Relaxed structures from a DFT study of the gas-phase abstraction RuCl4 + SiCl3 → RuCl3 + SiCl4

They can include metastable forms and fragments. Learned potentials proposed many of the starting structures.

The products' complex (7 Cl, 1 Ru and 1 Si atoms, doublet), relaxed in ωB97X-D3(BJ):
9
pbc="F F F"
Ru 1.47 -0.035 -0.143
Cl 0.81 1.884 -1.038
Cl -0.518 -1.278 -1.063
Cl 2.825 -0.787 -1.726
Cl 3.03 0.487 1.315
Cl -2.709 1.181 -0.551
Si -1.671 -0.278 0.318
Cl -0.352 0.437 1.696
Cl -2.885 -1.611 1.193
